Relaxed crystal structures

V4IrC2 (Cmcm), relaxed in r2SCAN:
{"group": "Cmcm", "cell": {"a": 2.916, "b": 10.184, "c": 10.638}, "sites": [["V", "4a", 0, 0, 0], ["V", "4c", 0, 0.4067, 0.25], ["V", "8f", 0, 0.2601, 0.603], ["Ir", "4c", 0, 0.1049, 0.25], ["C", "8f", 0, 0.3669, 0.0591]]}
